Relaxed structures from a DFT study of these cases:
- HfCl4 adsorbed on a full inhibitor layer of hexanethiol (bound by HexSH → C6H13S* + ½ H2; 6.1 per nm²) on bare W(110)
- the reaction HfCl4 → HfCl3* + Cl* at a full inhibitor layer of hexanethiol (bound by HexSH → C6H13S* + ½ H2; 6.1 per nm²) on bare W(110)
- the reaction [C6H13S]* + HfCl4 → Cl* + [C6H13S]HfCl3 at a full inhibitor layer of hexanethiol (bound by HexSH → C6H13S* + ½ H2; 6.1 per nm²) on bare W(110)
- HfCl4 adsorbed on a full inhibitor layer of hexanethiol (bound by HexSH → C6H13S* + ½ H2; 6.1 per nm²), less one molecule per cell, on bare W(110)
- the reaction HfCl4 → HfCl3* + Cl* at a full inhibitor layer of hexanethiol (bound by HexSH → C6H13S* + ½ H2; 6.1 per nm²), less one molecule per cell, on bare W(110)
- the reaction [C6H13S]* + HfCl4 → Cl* + [C6H13S]HfCl3 at a full inhibitor layer of hexanethiol (bound by HexSH → C6H13S* + ½ H2; 6.1 per nm²), less one molecule per cell, on bare W(110)

They can include metastable forms and reference structures, such as a clean host or a free molecule. Learned potentials proposed many of the starting structures, and made any amorphous part.

A slab (C54Cl4H117HfS9W84), relaxed in r2SCAN+rVV10 with the first 42 atoms held:
269
Lattice="12.9382 0 0 -5.9863 11.47 0 0 0 35" pbc="T T F"
W 3.862 0.273 6
W 11.586 0.819 6
W 6.373 1.365 6
W 1.159 1.912 6
W 8.883 2.458 6
W 3.669 3.004 6
W -1.545 3.55 6
W 6.179 4.096 6
W 0.965 4.643 6
W 8.69 5.189 6
W 3.476 5.735 6
W -1.738 6.281 6
W 5.986 6.827 6
W 0.772 7.374 6
W 8.497 7.92 6
W 3.283 8.466 6
W -1.931 9.012 6
W 5.793 9.558 6
W 0.579 10.104 6
W -4.635 10.651 6
W 3.09 11.197 6
W 0 0 8.235
W 7.724 0.546 8.235
W 2.51 1.092 8.235
W 10.235 1.639 8.235
W 5.021 2.185 8.235
W -0.193 2.731 8.235
W 7.531 3.277 8.235
W 2.317 3.823 8.235
W 10.042 4.37 8.235
W 4.828 4.916 8.235
W -0.386 5.462 8.235
W 7.338 6.008 8.235
W 2.124 6.554 8.235
W -3.09 7.101 8.235
W 4.635 7.647 8.235
W -0.579 8.193 8.235
W 7.145 8.739 8.235
W 1.931 9.285 8.235
W -3.283 9.832 8.235
W 4.441 10.378 8.235
W -0.772 10.924 8.235
W 8.872 2.462 10.449
W 3.678 2.996 10.449
W -1.749 6.286 10.448
W 5.995 6.82 10.449
W 0.568 10.109 10.449
W -4.626 10.643 10.449
W 3.854 0.277 10.454
W 11.589 0.824 10.488
W 6.379 1.36 10.454
W 1.16 1.908 10.503
W -1.549 3.55 10.502
W 6.171 4.1 10.454
W 0.969 4.647 10.487
W 8.697 5.183 10.454
W 3.478 5.731 10.503
W 0.769 7.373 10.503
W 8.488 7.923 10.453
W 3.286 8.471 10.487
W -1.924 9.007 10.454
W 5.795 9.555 10.503
W 3.086 11.197 10.503
W 7.714 0.546 12.628
W 2.516 1.084 12.628
W 5.035 2.187 12.629
W -0.177 2.757 12.604
W 7.527 3.291 12.629
W 10.031 4.37 12.626
W 4.833 4.907 12.628
W 7.353 6.01 12.628
W 2.141 6.581 12.604
W -3.094 7.116 12.626
W -0.589 8.194 12.628
W 7.151 8.73 12.628
W -3.269 9.835 12.628
W 4.458 10.404 12.604
W -0.777 10.938 12.629
W 10.203 1.684 12.779
W 2.372 3.817 12.779
W -0.416 5.507 12.777
W 4.689 7.64 12.779
W 1.9 9.33 12.778
W -5.932 11.463 12.78
S 11.891 1.324 14.476
S 8.389 2.018 14.524
S 3.509 2.366 14.524
S 1.272 5.147 14.476
S -2.224 5.851 14.515
S 5.827 6.191 14.522
S 3.588 8.972 14.476
S 0.087 9.668 14.524
S -4.795 10.013 14.523
H 3.475 0.308 15.783
H 6.577 1.043 15.784
H 5.788 4.133 15.78
H 8.902 4.862 15.76
H 8.109 7.957 15.784
H -1.726 8.693 15.781
H 8.071 0.11 15.99
C 7.647 1.118 15.997
H 1.958 1.205 15.986
C 3.048 1.294 15.996
H 10.4 3.935 15.97
C 9.972 4.942 15.976
H 4.272 5.032 15.981
C 5.363 5.119 15.992
H -0.232 7.76 15.989
C -0.656 8.769 15.996
H 6.593 8.855 15.987
C 7.683 8.943 15.996
H 10.347 0.484 16.092
C 11.434 0.569 16.126
H 1.245 3.392 16.095
H -0.274 4.305 16.09
C 0.813 4.393 16.125
H 3.558 7.217 16.095
H 2.042 8.135 16.091
C 3.129 8.219 16.126
H 5.878 11.037 16.093
H 4.672 1.943 17.239
H 7.475 2.862 17.235
H 6.987 5.769 17.233
H -3.147 6.685 17.213
H -3.63 9.593 17.238
H -0.833 10.51 17.237
C 11.91 1.357 17.324
H 0.062 1.467 17.294
C 3.576 1.912 17.276
C 7.952 1.875 17.276
H 9.03 2.067 17.339
H 11.498 2.373 17.293
H 3.25 2.958 17.339
C 1.284 5.183 17.323
H 2.375 5.294 17.296
C -2.668 5.698 17.255
C 5.891 5.737 17.272
H -1.59 5.893 17.323
H 0.873 6.199 17.29
H 5.565 6.782 17.336
C 3.604 9.007 17.324
H 4.694 9.116 17.295
C -0.354 9.524 17.276
C -4.726 9.561 17.276
H 0.724 9.718 17.341
H 3.193 10.024 17.293
H -5.052 10.606 17.341
H 3.455 0.127 18.489
H 7.968 0.137 18.546
H 6.422 0.952 18.493
H 2.02 1.123 18.537
C 7.504 1.132 18.531
C 3.117 1.17 18.528
H 5.773 3.951 18.483
H 10.283 3.954 18.513
H 8.737 4.768 18.457
H 4.337 4.946 18.533
C 9.818 4.949 18.501
C 5.434 4.994 18.523
H -0.338 7.78 18.537
H 8.091 7.773 18.483
H -1.884 8.592 18.485
C -0.803 8.775 18.527
H 6.658 8.77 18.538
C 7.755 8.816 18.527
H 10.401 0.55 18.633
C 11.492 0.668 18.621
H 1.271 3.475 18.635
H -0.227 4.378 18.631
C 0.865 4.494 18.62
H 3.59 7.298 18.633
H 2.093 8.203 18.631
C 3.185 8.318 18.62
H 5.914 11.119 18.636
C 3.602 1.823 19.816
H 4.7 1.846 19.825
C 7.86 1.872 19.815
H 8.939 2.075 19.829
H 3.286 2.874 19.833
H 7.376 2.858 19.814
C 5.92 5.645 19.811
C -2.773 5.679 19.792
H 7.018 5.67 19.817
H -1.695 5.883 19.819
H -3.26 6.662 19.801
H 5.603 6.696 19.83
C -4.696 9.461 19.818
H -3.598 9.483 19.826
C -0.453 9.505 19.817
H 0.626 9.713 19.836
H -5.01 10.513 19.842
H -0.942 10.488 19.826
C 11.934 1.407 19.876
H 0.087 1.523 19.869
H 11.528 2.427 19.862
C 1.307 5.232 19.875
H 2.399 5.349 19.866
H 0.901 6.252 19.864
C 3.628 9.052 19.877
H 4.719 9.169 19.869
H 3.221 10.072 19.869
H 5.723 3.891 21.041
H 10.265 3.922 21.021
H 8.692 4.677 20.994
C 9.764 4.897 21.034
H 8.035 7.7 21.035
H -1.913 8.515 21.048
H 3.404 0.072 21.052
H 7.964 0.136 21.073
H 10.414 0.582 21.148
H 6.397 0.903 21.059
H 2.001 1.109 21.056
C 3.098 1.125 21.073
C 7.472 1.116 21.079
H 4.321 4.929 21.051
C 5.418 4.944 21.067
H 3.605 7.324 21.15
H -0.343 7.754 21.053
C -0.839 8.732 21.072
H 6.64 8.747 21.055
C 7.737 8.755 21.07
C 11.503 0.704 21.157
H 1.286 3.508 21.154
H -0.209 4.411 21.158
C 0.882 4.527 21.156
H 2.11 8.227 21.152
C 3.2 8.342 21.155
H 5.928 11.158 21.164
C -2.849 5.621 22.33
C 11.927 1.441 22.42
C 3.58 1.779 22.36
H 4.672 1.774 22.421
C 7.828 1.861 22.359
H 8.903 2.053 22.418
H 3.255 2.822 22.416
H 7.321 2.829 22.409
C 1.324 5.252 22.42
C 5.903 5.592 22.355
H 6.995 5.581 22.418
H -1.776 5.809 22.432
H -3.362 6.584 22.394
H 5.584 6.636 22.415
C 3.638 9.064 22.422
C -4.71 9.389 22.364
H -3.618 9.373 22.424
C -0.486 9.461 22.361
H 0.588 9.662 22.417
H -5.026 10.434 22.434
H -1.001 10.423 22.423
H 0.077 1.545 22.474
H 11.506 2.45 22.451
H 2.412 5.362 22.452
H 0.896 6.258 22.47
H 4.726 9.161 22.466
H 3.221 10.074 22.466
H 3.196 1.262 23.242
H 7.543 1.293 23.248
H 9.769 5.016 23.184
H 5.519 5.074 23.236
H -0.764 8.877 23.241
H 7.842 8.863 23.24
H 11.598 0.919 23.32
H 1.015 4.714 23.318
H 3.314 8.531 23.318
Cl -1.19 3.959 25.324
Cl 7.978 4.415 25.401
Cl -2.678 7.478 25.351
Hf 10.012 5.293 26.068
Cl 10.059 5.297 28.369

A slab (C54Cl4H117HfS9W84), relaxed in r2SCAN+rVV10 with the first 42 atoms held:
269
Lattice="12.9382 0 0 -5.9863 11.47 0 0 0 35" pbc="T T F"
W 3.862 0.273 6
W 11.586 0.819 6
W 6.373 1.365 6
W 1.159 1.912 6
W 8.883 2.458 6
W 3.669 3.004 6
W -1.545 3.55 6
W 6.179 4.096 6
W 0.965 4.643 6
W 8.69 5.189 6
W 3.476 5.735 6
W -1.738 6.281 6
W 5.986 6.827 6
W 0.772 7.374 6
W 8.497 7.92 6
W 3.283 8.466 6
W -1.931 9.012 6
W 5.793 9.558 6
W 0.579 10.104 6
W -4.635 10.651 6
W 3.09 11.197 6
W 0 0 8.235
W 7.724 0.546 8.235
W 2.51 1.092 8.235
W 10.235 1.639 8.235
W 5.021 2.185 8.235
W -0.193 2.731 8.235
W 7.531 3.277 8.235
W 2.317 3.823 8.235
W 10.042 4.37 8.235
W 4.828 4.916 8.235
W -0.386 5.462 8.235
W 7.338 6.008 8.235
W 2.124 6.554 8.235
W -3.09 7.101 8.235
W 4.635 7.647 8.235
W -0.579 8.193 8.235
W 7.145 8.739 8.235
W 1.931 9.285 8.235
W -3.283 9.832 8.235
W 4.441 10.378 8.235
W -0.772 10.924 8.235
W 3.86 0.275 10.45
W 3.677 2.996 10.449
W -1.75 6.286 10.442
W -1.917 9.012 10.447
W 11.596 0.828 10.478
W 6.378 1.365 10.452
W 1.178 1.92 10.48
W 8.881 2.459 10.479
W -1.542 3.541 10.502
W 6.181 4.103 10.458
W 0.959 4.641 10.489
W 8.698 5.189 10.46
W 3.47 5.733 10.495
W 5.982 6.825 10.479
W 0.771 7.358 10.487
W 8.487 7.934 10.454
W 3.289 8.475 10.474
W 5.774 9.553 10.49
W 0.586 10.104 10.463
W -4.632 10.657 10.464
W 3.094 11.215 10.476
W 7.706 0.538 12.617
W 2.512 1.084 12.644
W 5.029 2.185 12.623
W 7.536 3.288 12.647
W 10.028 4.392 12.627
W 4.828 4.903 12.618
W 2.175 6.633 12.633
W -3.075 7.12 12.632
W -0.585 8.196 12.621
W 7.176 8.732 12.622
W -3.265 9.84 12.642
W -0.783 10.936 12.641
W -5.954 11.459 12.644
W -0.188 2.677 12.673
W -0.405 5.493 12.727
W 7.349 6.023 12.653
W 1.904 9.313 12.663
W 4.424 10.405 12.664
W 10.233 1.655 12.801
W 2.352 3.81 12.754
W 4.658 7.664 12.803
S 1.296 5.211 14.421
S 8.338 1.925 14.512
S 3.5 2.407 14.512
S -2.284 5.857 14.548
S 5.786 6.083 14.516
S 0.189 9.666 14.486
S -4.793 10.063 14.507
S 4.766 9.218 14.741
S 11.559 2.465 14.754
H 12.449 0.384 15.704
H -1.617 8.654 15.735
H 2.499 9.025 15.664
H 3.452 0.389 15.826
H 8.676 5.365 15.822
H 8.544 8.073 15.786
H 6.56 1.025 15.867
H 6.006 4.139 15.912
H 8.047 0.063 16.002
H 10.738 0.636 16.048
C 7.642 1.079 16.02
C 11.716 1.126 16.027
H 1.956 1.322 16.034
C 3.048 1.387 16.021
H 9.903 4.085 16.005
H 4.386 4.853 16.04
C 5.456 5.076 16.048
C 9.732 5.164 16.024
H 3.524 7.632 16.027
H -0.077 7.806 16.006
C 3.494 8.726 16.001
C -0.557 8.789 15.972
C 7.972 8.975 16.024
H 1.354 3.584 16.131
C 0.955 4.6 16.139
H 6.91 8.724 16.08
H -0.135 4.536 16.177
H 4.711 2.05 17.21
H 7.619 2.85 17.237
H 2.607 5.478 17.217
H 6.95 6.064 17.237
H 1.143 6.445 17.241
C -0.325 9.589 17.24
H -0.867 10.542 17.175
C 8.032 1.834 17.275
C 3.615 2.026 17.274
H 9.122 1.954 17.303
H 3.297 3.074 17.326
C 1.514 5.415 17.283
C -2.699 5.799 17.304
H -1.602 5.764 17.319
C 5.877 5.846 17.286
H 5.374 6.821 17.296
H -2.962 6.863 17.32
C 3.883 9.332 17.339
C -4.494 9.683 17.279
H -3.405 9.808 17.256
H 0.736 9.852 17.314
H 3.63 10.399 17.348
H -4.916 10.696 17.305
C -0.887 1.761 17.367
H 0.175 2.029 17.395
H 4.976 9.295 17.443
H 11.508 2.712 17.458
H 3.522 0.266 18.52
H 6.475 1.018 18.526
C 7.567 1.129 18.544
C 3.183 1.309 18.549
H 9.998 4.046 18.528
H 8.608 5.106 18.542
H 3.532 7.578 18.535
H -0.236 7.861 18.521
H 8.422 7.917 18.523
H -1.816 8.606 18.46
C 3.264 8.643 18.55
H 2.17 8.674 18.494
C -0.744 8.834 18.5
H 6.928 8.822 18.535
C 8.02 8.938 18.542
H 6.241 11.405 18.523
H 7.966 0.106 18.555
H 10.641 0.67 18.573
C 11.713 0.902 18.58
H 2.086 1.261 18.581
H 1.476 3.724 18.617
H 6.064 4.124 18.572
H 0.005 4.663 18.62
C 1.098 4.754 18.599
H 4.481 4.865 18.597
C 5.553 5.096 18.573
C 9.706 5.104 18.553
C 7.989 1.847 19.818
C 3.695 1.981 19.818
H 4.792 2.019 19.798
H 9.082 1.951 19.833
H 7.596 2.872 19.81
H 3.365 3.028 19.835
C -2.734 5.736 19.847
H -1.636 5.776 19.837
C 5.927 5.868 19.832
H 7 6.098 19.82
H 5.418 6.84 19.829
C -4.495 9.63 19.831
C -0.428 9.589 19.787
H 0.641 9.835 19.811
H -0.951 10.555 19.784
H -4.867 10.662 19.831
C 12.072 1.608 19.882
H 0.214 1.808 19.9
H -1.345 2.597 19.897
C 1.561 5.478 19.855
H 2.655 5.565 19.853
H 1.182 6.507 19.851
H -3.063 6.781 19.894
C 3.736 9.268 19.856
H 4.835 9.281 19.869
H -3.401 9.711 19.863
H 3.434 10.323 19.885
H 10.08 3.957 21.043
H -0.294 7.84 21.027
H -1.869 8.587 21.031
C -0.797 8.814 21.046
H 6.853 8.835 21.036
H 7.934 0.116 21.09
H 3.55 0.236 21.065
H 10.6 0.669 21.135
C 11.682 0.843 21.138
H 6.44 1.016 21.054
C 7.529 1.136 21.084
H 2.133 1.252 21.1
C 3.23 1.284 21.09
H 1.506 3.746 21.125
H 6.079 4.139 21.098
H 0.017 4.656 21.104
C 1.108 4.768 21.126
H 4.507 4.895 21.116
H 8.64 4.942 21.087
C 9.735 4.996 21.093
C 5.581 5.116 21.111
H 3.545 7.511 21.074
H 8.312 7.879 21.071
H 2.134 8.539 21.091
C 3.229 8.56 21.103
C 7.946 8.912 21.08
H 6.155 11.318 21.116
C -0.443 9.55 22.331
C 12.085 1.573 22.412
H 0.227 1.745 22.441
C 3.735 1.948 22.364
C 7.937 1.854 22.361
H 9.025 1.931 22.442
H 4.828 1.976 22.388
H 7.539 2.873 22.391
H 3.381 2.98 22.438
C 1.526 5.481 22.405
C -2.727 5.635 22.391
H -1.635 5.686 22.428
C 5.956 5.871 22.379
H 7.03 6.072 22.417
H 5.442 6.834 22.428
C 3.72 9.207 22.39
H 4.813 9.235 22.424
C -4.577 9.592 22.379
H 0.631 9.743 22.395
H -0.949 10.519 22.386
H -4.96 10.614 22.43
H 11.6 2.552 22.476
H 2.614 5.58 22.465
H 1.107 6.49 22.451
H -3.103 6.658 22.489
H -3.488 9.646 22.465
H 3.369 10.241 22.472
H 7.573 1.33 23.247
H -0.73 8.976 23.215
H 7.984 9.052 23.25
H 11.816 1.009 23.306
H 3.397 1.414 23.254
H 1.191 4.94 23.292
H 9.872 5.07 23.262
H 5.691 5.305 23.275
H 3.372 8.669 23.274
Cl 1.681 10.622 25.35
Cl 5.445 10.343 25.394
Cl 9.798 2.264 25.538
Hf 9.618 0.058 26.188
Cl 3.595 11.413 28.487

A slab (C54H117S9W84), relaxed in r2SCAN+rVV10 with the first 42 atoms held:
264
Lattice="12.9382 0 0 -5.9863 11.47 0 0 0 30" pbc="T T F"
W 3.862 0.273 6
W 11.586 0.819 6
W 6.373 1.365 6
W 1.159 1.912 6
W 8.883 2.458 6
W 3.669 3.004 6
W -1.545 3.55 6
W 6.179 4.096 6
W 0.965 4.643 6
W 8.69 5.189 6
W 3.476 5.735 6
W -1.738 6.281 6
W 5.986 6.827 6
W 0.772 7.374 6
W 8.497 7.92 6
W 3.283 8.466 6
W -1.931 9.012 6
W 5.793 9.558 6
W 0.579 10.104 6
W -4.635 10.651 6
W 3.09 11.197 6
W 0 0 8.235
W 7.724 0.546 8.235
W 2.51 1.092 8.235
W 10.235 1.639 8.235
W 5.021 2.185 8.235
W -0.193 2.731 8.235
W 7.531 3.277 8.235
W 2.317 3.823 8.235
W 10.042 4.37 8.235
W 4.828 4.916 8.235
W -0.386 5.462 8.235
W 7.338 6.008 8.235
W 2.124 6.554 8.235
W -3.09 7.101 8.235
W 4.635 7.647 8.235
W -0.579 8.193 8.235
W 7.145 8.739 8.235
W 1.931 9.285 8.235
W -3.283 9.832 8.235
W 4.441 10.378 8.235
W -0.772 10.924 8.235
W 3.861 0.276 10.449
W 3.677 2.995 10.449
W -1.751 6.286 10.442
W -1.918 9.013 10.447
W 11.595 0.827 10.479
W 6.378 1.366 10.452
W 1.177 1.92 10.479
W 8.881 2.458 10.48
W -1.541 3.541 10.504
W 6.182 4.103 10.458
W 0.959 4.641 10.49
W 8.697 5.188 10.461
W 3.471 5.734 10.495
W 5.982 6.824 10.477
W 0.771 7.359 10.486
W 8.486 7.934 10.454
W 3.289 8.475 10.474
W 5.773 9.554 10.49
W 0.586 10.104 10.464
W -4.633 10.657 10.463
W 3.094 11.215 10.476
W 7.708 0.538 12.617
W 2.516 1.084 12.637
W 5.031 2.186 12.625
W 7.538 3.286 12.649
W 10.028 4.392 12.628
W 4.832 4.907 12.616
W 2.172 6.628 12.637
W -3.077 7.121 12.633
W -0.588 8.193 12.618
W 7.175 8.732 12.619
W -3.267 9.844 12.643
W -0.781 10.935 12.644
W -5.953 11.46 12.645
W -0.186 2.677 12.675
W -0.408 5.497 12.726
W 7.348 6.025 12.654
W 1.905 9.314 12.665
W 4.419 10.402 12.667
W 10.236 1.655 12.802
W 2.359 3.808 12.755
W 4.656 7.664 12.804
S 1.29 5.203 14.421
S 8.335 1.919 14.516
S 3.493 2.391 14.511
S -2.287 5.856 14.547
S 5.787 6.08 14.521
S 0.182 9.649 14.485
S -4.799 10.049 14.507
S 4.76 9.215 14.746
S 11.557 2.46 14.757
H 12.438 0.374 15.707
H -1.626 8.655 15.741
H 2.494 9.012 15.674
H 3.433 0.372 15.825
H 8.673 5.346 15.817
H 8.571 8.064 15.779
H 6.554 1.013 15.866
H 6.008 4.121 15.899
H 8.045 0.058 16.009
C 7.636 1.072 16.024
C 11.712 1.121 16.033
H 1.94 1.312 16.024
C 3.032 1.372 16.017
H 9.917 4.084 16.012
H 4.384 4.827 16.025
C 5.453 5.054 16.04
C 9.731 5.16 16.024
H 3.525 7.624 16.033
H -0.093 7.794 16.007
C 3.491 8.718 16.009
C -0.565 8.781 15.974
C 7.973 8.95 16.014
H 10.731 0.638 16.057
H 1.346 3.588 16.144
C 0.946 4.603 16.141
H 6.918 8.67 16.058
H -0.143 4.537 16.178
H 4.692 2.036 17.208
H 7.599 2.844 17.239
H 2.592 5.493 17.219
H 6.939 6.041 17.238
H 1.123 6.452 17.239
C -0.323 9.58 17.24
H -0.85 10.541 17.174
C 8.017 1.831 17.28
C 3.597 2.01 17.272
H 9.107 1.956 17.31
H 3.277 3.058 17.323
C 1.5 5.425 17.283
C -2.712 5.809 17.301
H -1.615 5.796 17.317
C 5.865 5.82 17.283
H 5.361 6.794 17.293
H -2.996 6.867 17.315
C 3.878 9.322 17.348
C -4.52 9.667 17.273
H -3.431 9.8 17.265
H 0.743 9.827 17.314
H -4.948 10.677 17.288
C -0.884 1.75 17.374
H 0.182 2.008 17.401
H 4.971 9.292 17.449
H 3.617 10.387 17.36
H 11.52 2.705 17.468
H 3.512 0.253 18.522
H 6.462 1.005 18.528
C 7.553 1.125 18.549
C 3.165 1.293 18.547
H 10.018 4.056 18.532
H 8.609 5.092 18.543
H 3.544 7.563 18.541
H -0.26 7.851 18.522
H 8.377 7.903 18.523
H -1.828 8.62 18.458
H 2.17 8.644 18.499
C -0.753 8.833 18.5
H 6.891 8.823 18.528
C 7.984 8.928 18.536
H 6.232 11.389 18.521
H 7.961 0.106 18.563
H 10.636 0.661 18.568
C 11.709 0.888 18.582
H 2.069 1.237 18.577
H 1.464 3.733 18.615
H 6.049 4.094 18.565
H -0.009 4.67 18.619
C 1.085 4.763 18.599
H 4.468 4.84 18.592
C 5.541 5.068 18.568
C 9.706 5.108 18.553
C 3.265 8.625 18.557
C 7.965 1.848 19.824
C 3.669 1.973 19.815
H 4.766 2.015 19.8
H 9.056 1.971 19.836
H 7.554 2.866 19.82
H 3.335 3.019 19.824
C -2.742 5.757 19.842
H -1.645 5.809 19.831
C 5.919 5.837 19.828
H 6.995 6.055 19.816
H 5.421 6.816 19.821
C -4.524 9.622 19.823
C -0.428 9.583 19.786
H -3.43 9.701 19.848
H 0.644 9.817 19.81
H -0.939 10.555 19.785
H -4.894 10.655 19.822
C 12.063 1.58 19.893
H 0.205 1.773 19.924
H 11.589 2.572 19.914
C 1.546 5.483 19.856
H 2.64 5.569 19.854
H 1.168 6.513 19.854
H -3.083 6.799 19.878
C 3.725 9.254 19.866
H 4.823 9.275 19.888
H 3.414 10.306 19.891
H -0.304 7.834 21.026
H -1.877 8.586 21.023
C -0.804 8.81 21.043
H 6.83 8.846 21.049
H 7.94 0.109 21.082
H 3.529 0.238 21.075
H 10.57 0.628 21.108
C 11.652 0.802 21.134
H 6.436 0.992 21.068
C 7.524 1.124 21.089
H 2.104 1.243 21.089
C 3.2 1.283 21.089
H 1.483 3.746 21.117
H 10.103 3.995 21.068
H 6.044 4.106 21.094
H -0.001 4.665 21.102
C 1.091 4.77 21.124
H 4.485 4.889 21.113
H 8.642 4.949 21.086
C 9.735 5.027 21.097
C 5.562 5.092 21.107
H 3.546 7.5 21.091
H 8.278 7.873 21.065
H 2.118 8.502 21.079
C 3.213 8.543 21.11
C 7.924 8.911 21.078
H 6.124 11.277 21.108
C -0.455 9.543 22.332
C 12.029 1.513 22.427
C 7.934 1.835 22.371
H 9.021 1.937 22.433
C 3.688 1.961 22.361
H 4.78 1.993 22.398
H 7.51 2.842 22.419
H 3.33 2.993 22.42
C 1.513 5.474 22.406
C -2.748 5.7 22.385
H -1.657 5.768 22.429
C 5.95 5.84 22.374
H 7.027 6.023 22.412
H 5.453 6.813 22.423
C 3.667 9.205 22.404
C -4.571 9.588 22.368
H -3.481 9.626 22.438
H 0.618 9.739 22.396
H -0.965 10.509 22.387
H -4.936 10.618 22.417
H 0.172 1.663 22.493
H 11.562 2.501 22.481
H 2.602 5.563 22.469
H 1.102 6.487 22.455
H -3.139 6.719 22.457
H 4.759 9.248 22.46
H 3.3 10.233 22.473
H -0.743 8.964 23.212
H 7.994 9.06 23.248
H 11.716 0.947 23.306
H 7.6 1.29 23.256
H 3.339 1.436 23.253
H 1.172 4.932 23.29
H 9.853 5.15 23.266
H 5.675 5.28 23.271
H 3.308 8.663 23.281
